Relaxed crystal structures

(AsH3)(As4S4) (P1), relaxed in r2SCAN+rVV10:
{"group": "P1", "cell": {"a": 6.908, "b": 6.904, "c": 6.081, "alpha": 87.76, "beta": 91.41, "gamma": 91.39}, "sites": [["As", "1a", 0.188, 0.952, 0.241], ["As", "1a", 0.8172, 0.0218, 0.2213], ["As", "1a", 0.0511, 0.1824, 0.751], ["As", "1a", 0.9703, 0.8103, 0.7553], ["S", "1a", 0.2934, 0.1789, -0.0008], ["S", "1a", 0.8267, 0.274, -0.019], ["S", "1a", 0.7191, 0.8049, -0.022], ["S", "1a", 0.186, 0.709, 0.0101], ["As", "1a", 0.5184, 0.4212, 0.496], ["H", "1a", 0.7311, 0.4833, 0.4904], ["H", "1a", 0.4643, 0.5765, 0.3232], ["H", "1a", 0.4809, 0.5531, 0.684]]}

(H2S)2(As4S4) (P-1), relaxed in r2SCAN+rVV10:
{"group": "P-1", "cell": {"a": 6.894, "b": 10.43, "c": 8.667, "alpha": 98.88, "beta": 106.17, "gamma": 92.58}, "sites": [["As", "2i", -0.0056, 0.206, 0.49], ["As", "2i", 0.8272, 1.0145, 0.0994], ["As", "2i", 0.7466, 0.2555, 0.0976], ["As", "2i", 0.611, 0.1292, 0.4069], ["S", "2i", -0.0141, 0.3522, 0.3238], ["S", "2i", 0.0911, 1.0486, 0.3262], ["S", "2i", 0.6054, 0.9495, 0.2251], ["S", "2i", 0.4974, 0.2526, 0.2165], ["S", "2i", 0.5309, 0.385, 0.6888], ["S", "2i", 0.1298, 0.3641, 0.9312], ["H", "2i", 0.6509, 0.4683, 0.8197], ["H", "2i", 0.4417, 0.4837, 0.6219], ["H", "2i", 1.016, 0.4262, 0.8177], ["H", "2i", 0.2743, 0.3513, 0.8525]]}

(AsH3)(H2S)7(As4S4)4 (P1), relaxed in r2SCAN+rVV10:
{"group": "P1", "cell": {"a": 14.072, "b": 10.333, "c": 8.673, "alpha": 97.81, "beta": 106.62, "gamma": 92.75}, "sites": [["As", "1a", 0.4972, 0.206, 0.49], ["As", "1a", 0.9935, 0.2225, 0.4902], ["As", "1a", 0.5224, 0.7905, 0.5069], ["As", "1a", 0.0148, 0.7971, 0.5107], ["As", "1a", 0.422, 0.029, 0.0933], ["As", "1a", 0.9185, 0.0402, 0.0991], ["As", "1a", 0.5969, 0.9757, 0.8982], ["As", "1a", 0.098, 0.9713, 0.9077], ["As", "1a", 0.3736, 0.2689, 0.1016], ["As", "1a", 0.8636, 0.2768, 0.1025], ["As", "1a", 0.6472, 0.7373, 0.8997], ["As", "1a", 0.1443, 0.7311, 0.8946], ["As", "1a", 0.3109, 0.1157, 0.4002], ["As", "1a", 0.8097, 0.127, 0.4083], ["As", "1a", 0.7081, 0.8792, 0.5943], ["As", "1a", 0.2013, 0.8823, 0.5929], ["As", "1a", 0.2753, 0.3743, 0.6599], ["S", "1a", 0.4872, 0.3635, 0.3326], ["S", "1a", 0.9778, 0.3773, 0.3295], ["S", "1a", 0.5343, 0.6373, 0.6705], ["S", "1a", 0.0263, 0.6395, 0.6676], ["S", "1a", 0.0487, 0.0775, 0.3269], ["S", "1a", 0.5502, 0.0601, 0.3236], ["S", "1a", 0.9667, 0.9445, 0.6819], ["S", "1a", 0.4674, 0.9373, 0.6696], ["S", "1a", 0.3152, 0.9456, 0.2111], ["S", "1a", 0.8156, 0.9553, 0.2227], ["S", "1a", 0.7025, 0.0545, 0.7749], ["S", "1a", 0.2018, 0.0542, 0.7832], ["S", "1a", 0.2505, 0.2471, 0.2155], ["S", "1a", 0.7437, 0.2532, 0.2226], ["S", "1a", 0.7698, 0.7549, 0.7851], ["S", "1a", 0.2642, 0.7519, 0.775], ["S", "1a", 0.7705, 0.3862, 0.6856], ["S", "1a", 0.7513, 0.622, 0.3081], ["S", "1a", 0.2468, 0.627, 0.3087], ["S", "1a", 0.0596, 0.3572, 0.9494], ["S", "1a", 0.569, 0.3625, 0.9379], ["S", "1a", 0.9575, 0.6506, 0.0656], ["S", "1a", 0.454, 0.6428, 0.0617], ["H", "1a", 0.2453, 0.4318, 0.8076], ["H", "1a", 0.1932, 0.4334, 0.5434], ["H", "1a", 0.3498, 0.4907, 0.6788], ["H", "1a", 0.8286, 0.477, 0.807], ["H", "1a", 0.6917, 0.5317, 0.1873], ["H", "1a", 0.2309, 0.4949, 0.2726], ["H", "1a", 0.7264, 0.4787, 0.6018], ["H", "1a", 0.798, 0.5286, 0.3872], ["H", "1a", 0.3032, 0.6211, 0.4616], ["H", "1a", 0.0019, 0.4027, 0.8191], ["H", "1a", 0.5159, 0.4306, 0.8263], ["H", "1a", 1.0236, 0.6033, 0.1856], ["H", "1a", 0.5164, 0.5959, 0.1862], ["H", "1a", 0.0976, 0.2721, 0.8558], ["H", "1a", 0.635, 0.3379, 0.8533], ["H", "1a", 0.8888, 0.6577, 0.1478], ["H", "1a", 0.3866, 0.664, 0.1443]]}

(H2S)(As4S4) (P-1), no spin, relaxed in r2SCAN+rVV10:
{"group": "P-1", "cell": {"a": 6.488, "b": 8.576, "c": 10.807, "alpha": 94.81, "beta": 121.92, "gamma": 75.04}, "sites": [["As", "2i", 0.9233, 0.2699, 0.4266], ["As", "2i", 0.9094, 0.9871, 0.171], ["As", "2i", 0.7029, 0.278, 0.0539], ["As", "2i", 0.4919, 0.2012, 0.274], ["S", "2i", 0.8944, 0.4154, 0.2523], ["S", "2i", 0.1593, 1.0414, 0.4022], ["S", "2i", 0.6118, 0.9547, 0.2085], ["S", "2i", 0.3497, 0.3249, 0.0582], ["S", "2i", 0.5525, 0.3771, 0.6345], ["H", "2i", 0.5932, 0.3677, 0.77], ["H", "2i", 0.7646, 0.4244, 0.6833]]}

(AsH3)(H2S)3(As4S4)4 (P1), relaxed in r2SCAN+rVV10:
{"group": "P1", "cell": {"a": 12.922, "b": 8.728, "c": 11.362, "alpha": 93.89, "beta": 126.23, "gamma": 76.11}, "sites": [["As", "1a", 0.4617, 0.2699, 0.4266], ["As", "1a", 0.953, 0.2708, 0.4214], ["As", "1a", 0.568, 0.7422, 0.5681], ["As", "1a", 0.0665, 0.7514, 0.5683], ["As", "1a", 0.4695, 1.0131, 0.1801], ["As", "1a", 0.9718, 1.0078, 0.1834], ["As", "1a", 0.5571, 0.0004, 0.8119], ["As", "1a", 0.0507, 0.0072, 0.8107], ["As", "1a", 0.359, 0.3019, 0.0658], ["As", "1a", 0.8648, 0.2951, 0.0662], ["As", "1a", 0.6644, 0.7131, 0.9261], ["As", "1a", 0.1621, 0.7186, 0.926], ["As", "1a", 0.2368, 0.1969, 0.2431], ["As", "1a", 0.7303, 0.1975, 0.2322], ["As", "1a", 0.7927, 0.814, 0.7545], ["As", "1a", 0.2895, 0.8259, 0.7558], ["As", "1a", 0.3138, 0.4149, 0.6618], ["S", "1a", 0.451, 0.4283, 0.2698], ["S", "1a", 0.9519, 0.4239, 0.2689], ["S", "1a", 0.5728, 0.5875, 0.7222], ["S", "1a", 0.0745, 0.5913, 0.722], ["S", "1a", 0.0905, 0.0573, 0.419], ["S", "1a", 0.5941, 0.0584, 0.4164], ["S", "1a", 0.9294, 0.9604, 0.5744], ["S", "1a", 0.4341, 0.9555, 0.5753], ["S", "1a", 0.3105, 0.9631, 0.1895], ["S", "1a", 0.8085, 0.9609, 0.1863], ["S", "1a", 0.7182, 0.0491, 0.8055], ["S", "1a", 0.211, 0.0597, 0.8052], ["S", "1a", 0.1674, 0.3325, 0.038], ["S", "1a", 0.6693, 0.329, 0.0298], ["S", "1a", 0.8582, 0.6799, 0.9583], ["S", "1a", 0.3555, 0.6902, 0.9592], ["S", "1a", 0.8004, 0.3944, 0.644], ["S", "1a", 0.7248, 0.6229, 0.3445], ["S", "1a", 0.2272, 0.6206, 0.346], ["H", "1a", 0.4335, 0.3262, 0.6685], ["H", "1a", 0.3617, 0.3324, 0.8045], ["H", "1a", 0.2341, 0.2969, 0.57], ["H", "1a", 0.8484, 0.3982, 0.7862], ["H", "1a", 0.6748, 0.6174, 0.2018], ["H", "1a", 0.1721, 0.6107, 0.2023], ["H", "1a", 0.9098, 0.4225, 0.6694], ["H", "1a", 0.6155, 0.5978, 0.3217], ["H", "1a", 0.1145, 0.6187, 0.3275]]}

(H2S)(As4S4) (P-1), no spin, relaxed in r2SCAN+rVV10:
{"group": "P-1", "cell": {"a": 6.655, "b": 9.115, "c": 9.997, "alpha": 117.64, "beta": 108.62, "gamma": 89.9}, "sites": [["As", "2i", 0.081, 0.26, 0.5183], ["As", "2i", 0.854, -0.0833, 0.1294], ["As", "2i", 0.8535, 0.1995, 0.1246], ["As", "2i", 0.6653, 0.2101, 0.4175], ["S", "2i", 0.1304, 0.3552, 0.3572], ["S", "2i", 0.1316, 0, 0.3615], ["S", "2i", 0.5973, 0.9359, 0.2337], ["S", "2i", 0.598, 0.2916, 0.2293], ["S", "2i", 0.2606, 0.5826, 1.1253], ["H", "2i", 0.2098, 0.4256, 1.0977], ["H", "2i", 0.5269, 0.4153, 0.8136]]}

(AsH3)(H2S)3(As4S4)4 (P1), relaxed in r2SCAN+rVV10:
{"group": "P1", "cell": {"a": 13.377, "b": 9.179, "c": 10.041, "alpha": 118.05, "beta": 108.95, "gamma": 89.45}, "sites": [["As", "1a", 0.0405, 0.26, 0.5183], ["As", "1a", 0.5422, 0.2558, 0.511], ["As", "1a", 0.9557, 0.7398, 0.4805], ["As", "1a", 0.4606, 0.7368, 0.4763], ["As", "1a", 0.4281, 0.9134, 0.1207], ["As", "1a", 0.9283, 0.9178, 0.1287], ["As", "1a", 0.5722, 0.0819, 0.8645], ["As", "1a", 0.0726, 0.083, 0.8714], ["As", "1a", 0.4269, 0.1962, 0.1188], ["As", "1a", 0.927, 0.1987, 0.1254], ["As", "1a", 0.5737, 0.8018, 0.8716], ["As", "1a", 0.0739, 0.8006, 0.8735], ["As", "1a", 0.335, 0.2069, 0.4107], ["As", "1a", 0.8334, 0.2098, 0.4154], ["As", "1a", 0.6679, 0.7875, 0.5793], ["As", "1a", 0.1628, 0.7889, 0.5794], ["As", "1a", 0.1216, 0.5904, 0.1275], ["S", "1a", 0.0653, 0.3537, 0.3585], ["S", "1a", 0.5658, 0.3505, 0.3512], ["S", "1a", 0.9345, 0.6458, 0.6425], ["S", "1a", 0.4362, 0.6449, 0.6382], ["S", "1a", 0.0665, 0.0011, 0.362], ["S", "1a", 0.567, -0.0035, 0.3532], ["S", "1a", 0.9329, 0, 0.6399], ["S", "1a", 0.4342, -0.0038, 0.6308], ["S", "1a", 0.3015, 0.9338, 0.2264], ["S", "1a", 0.8005, 0.9365, 0.2319], ["S", "1a", 0.7006, 0.0612, 0.7622], ["S", "1a", 0.1988, 0.0618, 0.7643], ["S", "1a", 0.3007, 0.2895, 0.225], ["S", "1a", 0.7998, 0.2919, 0.2294], ["S", "1a", 0.7012, 0.7088, 0.768], ["S", "1a", 0.1998, 0.707, 0.7659], ["S", "1a", 0.6334, 0.5833, 0.1253], ["S", "1a", 0.854, 0.4242, 0.8886], ["S", "1a", 0.3683, 0.4115, 0.8655], ["H", "1a", 0.2335, 0.6229, 0.2485], ["H", "1a", 0.156, 0.4899, 0.984], ["H", "1a", 0.0891, 0.434, 0.1299], ["H", "1a", 0.5982, 0.4204, 0.0685], ["H", "1a", 0.877, 0.5774, 0.9083], ["H", "1a", 0.396, 0.5561, 0.8725], ["H", "1a", 0.7205, 0.5474, 0.0837], ["H", "1a", 0.7602, 0.3869, 0.766], ["H", "1a", 0.2655, 0.393, 0.7726]]}

(AsH3)(H2S)7(As4S4)4 (P1), relaxed in r2SCAN+rVV10:
{"group": "P1", "cell": {"a": 14.032, "b": 10.442, "c": 8.657, "alpha": 97.43, "beta": 107.07, "gamma": 94.28}, "sites": [["As", "1a", 0.4972, 0.206, 0.49], ["As", "1a", 1.0142, 0.197, 0.489], ["As", "1a", 0.5127, 0.7882, 0.5066], ["As", "1a", 0.0037, 0.7874, 0.5081], ["As", "1a", 0.4197, 0.023, 0.0963], ["As", "1a", 0.9162, 0.0127, 0.0966], ["As", "1a", 0.5941, 0.9694, 0.901], ["As", "1a", 0.0954, 0.9698, 0.9016], ["As", "1a", 0.3721, 0.2587, 0.0959], ["As", "1a", 0.8861, 0.2553, 0.0984], ["As", "1a", 0.6402, 0.7328, 0.8976], ["As", "1a", 0.1268, 0.7278, 0.8997], ["As", "1a", 0.3099, 0.1143, 0.4005], ["As", "1a", 0.8216, 0.13, 0.4114], ["As", "1a", 0.7006, 0.8778, 0.5924], ["As", "1a", 0.1957, 0.8583, 0.5924], ["As", "1a", 0.0666, 0.3772, 0.9247], ["S", "1a", 0.4881, 0.3585, 0.3265], ["S", "1a", 1.0124, 0.3447, 0.3216], ["S", "1a", 0.5222, 0.6348, 0.6686], ["S", "1a", 0.0038, 0.6384, 0.6725], ["S", "1a", 0.0507, 0.039, 0.3203], ["S", "1a", 0.5506, 0.0618, 0.3273], ["S", "1a", 0.9629, 0.9433, 0.6744], ["S", "1a", 0.4619, 0.9329, 0.672], ["S", "1a", 0.3119, 0.9426, 0.2169], ["S", "1a", 0.8083, 0.9511, 0.2279], ["S", "1a", 0.7006, 0.0495, 0.778], ["S", "1a", 0.2046, 0.0361, 0.7748], ["S", "1a", 0.2492, 0.2398, 0.2108], ["S", "1a", 0.7675, 0.2574, 0.2226], ["S", "1a", 0.7616, 0.7512, 0.7796], ["S", "1a", 0.2484, 0.7304, 0.781], ["S", "1a", 0.2907, 0.374, 0.666], ["S", "1a", 0.7501, 0.3869, 0.6806], ["S", "1a", 0.7304, 0.6178, 0.3205], ["S", "1a", 0.2642, 0.6081, 0.3201], ["S", "1a", 0.5695, 0.3494, 0.9453], ["S", "1a", 0.9315, 0.6321, 0.0721], ["S", "1a", 0.4469, 0.6395, 0.0542], ["H", "1a", 0.1423, 0.3666, 0.8304], ["H", "1a", -0.0201, 0.3798, 0.7719], ["H", "1a", 0.0474, 0.2305, 0.9128], ["H", "1a", 0.3374, 0.4615, 0.8018], ["H", "1a", 0.8158, 0.4707, 0.8052], ["H", "1a", 0.6795, 0.5243, 0.1934], ["H", "1a", 0.185, 0.5293, 0.214], ["H", "1a", 0.2635, 0.468, 0.5745], ["H", "1a", 0.692, 0.4809, 0.6341], ["H", "1a", 0.7658, 0.5299, 0.4174], ["H", "1a", 0.3182, 0.5074, 0.3494], ["H", "1a", 0.507, 0.4002, 0.8246], ["H", "1a", 0.9758, 0.5606, 0.186], ["H", "1a", 0.5073, 0.5888, 0.1773], ["H", "1a", 0.637, 0.3353, 0.8617], ["H", "1a", 0.8627, 0.6604, 0.1489], ["H", "1a", 0.3778, 0.6561, 0.1338]]}

(AsH3)(H2S)7(As4S4)4 (P1), relaxed in r2SCAN+rVV10:
{"group": "P1", "cell": {"a": 14.119, "b": 12.061, "c": 8.618, "alpha": 106.11, "beta": 107.36, "gamma": 59.6}, "sites": [["As", "1a", 0.3942, 0.206, 0.49], ["As", "1a", 0.9479, 0.1604, 0.4855], ["As", "1a", 0.1568, 0.7454, 0.5046], ["As", "1a", 0.606, 0.7916, 0.5109], ["As", "1a", 0.4212, 0.0161, 0.1011], ["As", "1a", 0.9267, -0.014, 0.0872], ["As", "1a", 0.1347, 0.9313, 0.8959], ["As", "1a", 0.6241, 0.9631, 0.911], ["As", "1a", 0.2519, 0.2457, 0.0859], ["As", "1a", 0.7833, 0.2311, 0.0997], ["As", "1a", 0.3041, 0.702, 0.9052], ["As", "1a", 0.7663, 0.7166, 0.8971], ["As", "1a", 0.2601, 0.1035, 0.3939], ["As", "1a", 0.785, 0.1007, 0.4134], ["As", "1a", 0.2908, 0.8483, 0.5983], ["As", "1a", 0.7699, 0.8495, 0.5895], ["As", "1a", 0.8897, 0.356, 0.9057], ["S", "1a", 0.3089, 0.3545, 0.3183], ["S", "1a", 0.8732, 0.3124, 0.3226], ["S", "1a", 0.2446, 0.595, 0.6736], ["S", "1a", 0.6784, 0.6375, 0.6693], ["S", "1a", 0.0546, 0.003, 0.3092], ["S", "1a", 0.5247, 0.0648, 0.3369], ["S", "1a", 0.4976, 0.948, 0.6862], ["S", "1a", 1.0285, 0.8849, 0.6617], ["S", "1a", 0.3544, 0.9315, 0.2176], ["S", "1a", 0.8516, 0.925, 0.2233], ["S", "1a", 0.1978, 0.0188, 0.7773], ["S", "1a", 0.7014, 0.0248, 0.7793], ["S", "1a", 0.1391, 0.222, 0.1952], ["S", "1a", 0.6667, 0.2357, 0.2312], ["S", "1a", 0.4142, 0.7286, 0.7941], ["S", "1a", 0.8854, 0.7135, 0.7715], ["S", "1a", 0.1177, 0.3581, 0.6593], ["S", "1a", 0.5761, 0.3643, 0.6868], ["S", "1a", 0.4403, 0.5946, 0.3267], ["S", "1a", 0.9761, 0.5896, 0.3113], ["S", "1a", 0.4174, 0.3245, 0.9569], ["S", "1a", 0.6402, 0.6085, 0.0956], ["S", "1a", 0.1378, 0.6255, 0.0373], ["H", "1a", 0.9696, 0.3528, 0.8173], ["H", "1a", 0.8032, 0.3613, 0.7488], ["H", "1a", 0.9444, 0.2083, 0.8855], ["H", "1a", 0.1227, 0.4487, 0.791], ["H", "1a", 0.6001, 0.4504, 0.8079], ["H", "1a", 0.4352, 0.4986, 0.2032], ["H", "1a", 0.9391, 0.5056, 0.2114], ["H", "1a", 0.0498, 0.4487, 0.5595], ["H", "1a", 0.4685, 0.4539, 0.648], ["H", "1a", 0.5132, 0.51, 0.4322], ["H", "1a", 0.0825, 0.494, 0.3353], ["H", "1a", 0.3285, 0.3732, 0.8361], ["H", "1a", 0.7209, 0.5339, 0.2069], ["H", "1a", 0.2254, 0.576, 0.1592], ["H", "1a", 0.4889, 0.3118, 0.8698], ["H", "1a", 0.5591, 0.6265, 0.167], ["H", "1a", 0.0644, 0.6394, 0.1216]]}

(As2H4)(H2S)6(As4S4)4 (P-1), relaxed in r2SCAN+rVV10:
{"group": "P-1", "cell": {"a": 8.675, "b": 12.449, "c": 12.743, "alpha": 65.99, "beta": 71.79, "gamma": 89.03}, "sites": [["As", "2i", 0.0019, 0.1524, 0.1637], ["As", "2i", 0.0104, 0.3857, 0.338], ["As", "2i", 0.0858, 0.0064, 0.6136], ["As", "2i", 0.1007, 0.5288, 0.1098], ["As", "2i", 0.3874, 0.9957, 0.744], ["As", "2i", 0.396, 0.8328, 0.664], ["As", "2i", 0.4002, 0.3473, 0.1759], ["As", "2i", 0.4097, 0.5234, 0.2345], ["As", "2i", 0.4297, 0.0823, 0.0148], ["H", "2i", 0.0518, 0.7413, 0.3849], ["H", "2i", 0.1061, 0.223, 0.788], ["H", "2i", 0.2054, 0.7613, 0.2281], ["H", "2i", 0.2677, 0.0279, 0.024], ["H", "2i", 0.3075, 0.333, 0.6996], ["H", "2i", 0.3324, 0.5486, 0.5204], ["H", "2i", 0.3678, 0.72, 0.4369], ["H", "2i", 0.471, 0.1547, 0.8782], ["S", "2i", 0.1553, 0.9244, 0.905], ["S", "2i", 0.1688, 0.2431, 0.3259], ["S", "2i", 0.1693, 0.7157, 0.8078], ["S", "2i", 0.1789, 0.3082, 0.8027], ["S", "2i", 0.179, 0.468, 0.3958], ["S", "2i", 0.1813, 0.8203, 0.2998], ["S", "2i", 0.2721, 0.125, 0.6187], ["S", "2i", 0.2735, 0.9165, 0.5232], ["S", "2i", 0.2792, 0.4242, 0.0334], ["S", "2i", 0.2983, 0.6492, 0.1024], ["S", "2i", 0.4464, 0.6346, 0.4976]]}

(AsH3)(H2S)3(As4S4)4 (P1), relaxed in r2SCAN+rVV10:
{"group": "P1", "cell": {"a": 13.375, "b": 11.431, "c": 10.039, "alpha": 124.74, "beta": 108.95, "gamma": 53.5}, "sites": [["As", "1a", 0.9105, 0.26, 0.5183], ["As", "1a", 0.4078, 0.2649, 0.5161], ["As", "1a", 0.5848, 0.74, 0.4803], ["As", "1a", 0.0866, 0.745, 0.4815], ["As", "1a", 0.4656, 0.9222, 0.1261], ["As", "1a", 0.9694, 0.9167, 0.1279], ["As", "1a", 0.0278, 0.0868, 0.8742], ["As", "1a", 0.5275, 0.0875, 0.8673], ["As", "1a", 0.3237, 0.2035, 0.1233], ["As", "1a", 0.8265, 0.1982, 0.1249], ["As", "1a", 0.171, 0.804, 0.8747], ["As", "1a", 0.669, 0.8087, 0.8761], ["As", "1a", 0.2254, 0.2155, 0.4155], ["As", "1a", 0.7279, 0.2109, 0.4169], ["As", "1a", 0.2682, 0.7963, 0.5841], ["As", "1a", 0.7679, 0.788, 0.5784], ["As", "1a", 0.8218, 0.5922, 0.1233], ["S", "1a", 0.8872, 0.3535, 0.3579], ["S", "1a", 0.3853, 0.3581, 0.3556], ["S", "1a", 0.6085, 0.6511, 0.6459], ["S", "1a", 0.1103, 0.6496, 0.6408], ["S", "1a", 0.066, 0.001, 0.3609], ["S", "1a", 0.5626, 1.0051, 0.359], ["S", "1a", 0.4307, 0.0015, 0.6358], ["S", "1a", 0.9313, 1.0038, 0.6405], ["S", "1a", 0.3287, 0.942, 0.231], ["S", "1a", 0.832, 0.9377, 0.2332], ["S", "1a", 0.1644, 0.069, 0.7704], ["S", "1a", 0.6668, 0.062, 0.7603], ["S", "1a", 0.1504, 0.2972, 0.2294], ["S", "1a", 0.6527, 0.2927, 0.2305], ["S", "1a", 0.3437, 0.7127, 0.7691], ["S", "1a", 0.8433, 0.7119, 0.7689], ["S", "1a", 0.3394, 0.5899, 0.1329], ["S", "1a", 0.6363, 0.4271, 0.8912], ["S", "1a", 0.1598, 0.4181, 0.8718], ["H", "1a", 0.9201, 0.6218, 0.2399], ["H", "1a", 0.9049, 0.4857, 0.976], ["H", "1a", 0.8649, 0.4394, 0.1305], ["H", "1a", 0.385, 0.4285, 0.0808], ["H", "1a", 0.5822, 0.5815, 0.914], ["H", "1a", 0.1183, 0.5584, 0.8728], ["H", "1a", 0.4437, 0.55, 0.0845], ["H", "1a", 0.561, 0.3911, 0.7681], ["H", "1a", 0.0677, 0.3976, 0.7761]]}

(As2H4)(H2S)6(As4S4)4 (P1), relaxed in r2SCAN+rVV10:
{"group": "P1", "cell": {"a": 6.631, "b": 19.848, "c": 9.557, "alpha": 93.66, "beta": 111.1, "gamma": 91.18}, "sites": [["As", "1a", 0.0273, 0.0916, 0.4242], ["As", "1a", 0.8394, 0.9807, 0.0992], ["As", "1a", 0.8012, 0.1061, 0.0388], ["As", "1a", 0.6094, 0.0711, 0.3237], ["As", "1a", 0.9245, 0.8982, 0.5448], ["As", "1a", 0.141, 0.0055, 0.8734], ["As", "1a", 0.154, 0.8789, 0.9277], ["As", "1a", 0.3429, 0.9079, 0.642], ["As", "1a", -0.0182, 0.5492, 0.8206], ["As", "1a", 0.7902, 0.6623, 0.5434], ["As", "1a", -0.2628, 0.5377, 0.4311], ["As", "1a", 0.5659, 0.5582, 0.7338], ["As", "1a", -0.0953, 0.7412, 0.0197], ["As", "1a", 0.0939, 0.6351, 0.3135], ["As", "1a", 0.1387, 0.7619, 0.4081], ["As", "1a", 0.322, 0.7338, 0.1147], ["As", "1a", -0.0542, 0.3004, 0.0025], ["As", "1a", -0.2628, 0.3534, 0.7733], ["S", "1a", 0.0614, 0.1545, 0.2456], ["S", "1a", 0.1098, 0.9948, 0.3255], ["S", "1a", 0.5778, 0.9698, 0.1932], ["S", "1a", 0.5316, 0.1309, 0.1207], ["S", "1a", 0.8816, 0.8363, 0.7213], ["S", "1a", 0.861, -0.0036, 0.6525], ["S", "1a", 0.3954, 0.0102, 0.7704], ["S", "1a", 0.4177, 0.8487, 0.8454], ["S", "1a", 0.3669, 0.4256, 0.9549], ["S", "1a", 0.0681, 0.6505, 0.76], ["S", "1a", 0.5388, 0.6621, 0.6494], ["S", "1a", 1.0021, 0.4933, 0.6146], ["S", "1a", 0.8782, 0.8039, 0.2156], ["S", "1a", 0.8179, 0.6427, 0.0932], ["S", "1a", 0.348, 0.6321, 0.2094], ["S", "1a", 0.4107, 0.794, 0.3369], ["S", "1a", 0.6967, 0.1962, 0.5798], ["S", "1a", 0.3289, 0.2227, 0.8258], ["S", "1a", 0.5609, 0.3202, 0.2983], ["S", "1a", 0.1247, 0.3227, 0.4725], ["S", "1a", 0.979, 0.4656, 0.1767], ["S", "1a", 0.4716, 0.5034, 0.5067], ["H", "1a", 0.8209, 0.4236, -0.1507], ["H", "1a", 0.8747, 0.2299, 0.9254], ["H", "1a", 0.7615, 0.3008, 1.0616], ["H", "1a", 0.5074, 0.3847, 0.0455], ["H", "1a", 0.4851, 0.2082, 0.5192], ["H", "1a", 0.6599, 0.1485, 0.6632], ["H", "1a", 1.2275, 0.2478, 0.6909], ["H", "1a", 0.1589, 0.1809, 0.8109], ["H", "1a", 0.358, 0.3087, 0.1949], ["H", "1a", 0.6226, 0.2596, 0.2597], ["H", "1a", 0.922, 0.3477, 0.7152], ["H", "1a", 0.2385, 0.3664, 0.5895], ["H", "1a", 1.035, 0.4216, 0.2853], ["H", "1a", 0.5054, 0.4797, 0.0094], ["H", "1a", 0.1446, 0.4504, 0.1309], ["H", "1a", 0.3001, 0.312, 0.4347]]}

(As2H4)(H2S)6(As4S4)4 (P-1), relaxed in r2SCAN+rVV10:
{"group": "P-1", "cell": {"a": 14.925, "b": 11.793, "c": 8.884, "alpha": 106.36, "beta": 112.16, "gamma": 56.11}, "sites": [["As", "2i", 0.8752, 0.7343, 0.9896], ["As", "2i", 0.3737, 0.7235, 0.9754], ["As", "2i", 0.3851, 0.5585, 0.5832], ["As", "2i", 0.8756, 0.5649, 0.5967], ["As", "2i", 0.2032, 0.7936, 0.5781], ["As", "2i", 0.6941, 0.7998, 0.597], ["As", "2i", 0.2582, 0.602, 0.8705], ["As", "2i", 0.7611, 0.612, 0.9034], ["As", "2i", 0.0321, 0.9314, 0.1107], ["S", "2i", 0.7572, 0.9045, 0.8273], ["S", "2i", 0.2641, 0.8951, 0.8142], ["S", "2i", -0.0097, 0.6046, 0.8281], ["S", "2i", 0.4958, 0.594, 0.8244], ["S", "2i", 0.3506, 0.4408, 0.6927], ["S", "2i", 0.8466, 0.449, 0.7204], ["S", "2i", 0.1164, 0.7404, 0.6802], ["S", "2i", 0.6135, 0.7468, 0.7125], ["S", "2i", 0.5709, 0.8603, 0.1486], ["S", "2i", 0.8541, 0.8334, 0.441], ["S", "2i", 0.3678, 0.8367, 0.4444], ["H", "2i", 0.0934, 0.0042, 0.2276], ["H", "2i", 0.1386, 0.8201, 0.0588], ["H", "2i", 0.5123, 0.9902, 0.2128], ["H", "2i", 0.5026, 0.8911, -0.003], ["H", "2i", 0.7651, 0.8597, 0.3078], ["H", "2i", 0.2754, 0.8822, 0.3165], ["H", "2i", 0.9283, 0.7535, 0.352], ["H", "2i", 0.4368, 0.7694, 0.3465]]}
